Relaxed surfaces of WTiO5 (C2)

Miller indices refer to the conventional cell with roughly a = 12.5 Å, b = 4.8 Å, c = 5.5 Å, beta = 105.0°. A slab's termination, or an adsorbate's site, needn't be the most stable one. Unless it was free, the lattice is the bulk crystal's, which may come from another functional.

A (100) slab (20 O, 4 Ti and 4 W atoms), relaxed in r2SCAN:
28
Lattice="4.7699 0 0 0 5.4009 0 0 0 25.7749" pbc="T T F"
O 2.468 2.541 7.334
O 2.156 5.14 7.353
Ti 1.289 1.396 8.078
O 0.015 2.792 8.137
W 3.4 4.062 8.144
O 4.57 0.03 8.155
O 1.861 1.315 9.827
O 2.855 3.997 9.894
O 0.32 4.903 11.12
O 4.507 2.254 11.201
Ti 1.39 1.051 11.519
W 3.758 3.802 11.585
O 2.762 0.024 12.31
O 2.092 2.776 12.346
O 4.476 3.787 13.429
O 0.378 1.138 13.465
W 1.373 2.762 14.19
Ti 3.775 0.111 14.256
O 2.122 4.31 14.573
O 2.704 1.661 14.655
O 0.47 2.566 15.881
O 4.245 5.249 15.948
O 2.185 1.133 17.619
W 1.015 2.502 17.631
O 2.4 3.771 17.637
Ti 3.674 5.168 17.697
O 4.541 1.423 18.422
O 0.083 4.022 18.441

A (100) slab with H added as an adsorbate (1 H, 40 O, 8 Ti and 8 W atoms, net moment 1 μB), relaxed in r2SCAN with the first 40 atoms held:
57
Lattice="4.7699 5.4009 0 -4.7699 5.4009 0 0 0 25.7749" pbc="T T F"
O -2.614 5.14 6.103
O 2.156 5.14 6.103
O -2.302 7.942 6.084
O 2.468 7.942 6.084
Ti -3.481 6.796 6.828
Ti 1.289 6.796 6.828
O 0.015 2.792 6.887
W -1.37 4.062 6.894
W 3.4 4.062 6.894
O -0.2 5.431 6.905
O 4.57 5.431 6.905
O 0.015 8.193 6.887
O -1.915 3.997 8.644
O 2.855 3.997 8.644
O -2.909 6.716 8.577
O 1.861 6.716 8.577
O 0.32 4.903 9.87
O 0.32 10.303 9.87
O -0.263 2.254 9.951
O -0.263 7.655 9.951
W -1.012 3.802 10.335
Ti -3.38 6.452 10.269
Ti 1.39 6.452 10.269
W -1.012 9.203 10.335
O 2.092 2.776 11.096
O -2.007 5.425 11.06
O 2.762 5.425 11.06
O 2.092 8.177 11.096
O 0.378 1.138 12.215
O -0.293 3.787 12.179
O 0.378 6.539 12.215
O -0.293 9.188 12.179
W 1.373 2.762 12.94
W 1.373 8.163 12.94
Ti -0.995 5.512 13.006
Ti 3.775 5.512 13.006
O -2.648 4.31 13.323
O 2.122 4.31 13.323
O -2.065 7.062 13.405
O 2.704 7.062 13.405
O 0.53 2.521 14.722
O 4.311 5.196 14.717
O 0.512 7.97 14.713
O -0.594 5.256 14.811
O 2.2 6.357 16.164
Ti 3.606 5.09 16.34
O 2.586 3.563 16.387
W 1.133 7.785 16.393
W 1.017 2.439 16.454
Ti -1.079 5.186 16.511
O -2.278 3.612 16.627
O -2.536 6.391 16.642
O -0.234 1.298 17.142
O 0.227 3.931 17.221
O -0.074 6.786 17.3
O 0.186 9.453 17.362
H -3.879 4.684 17.567
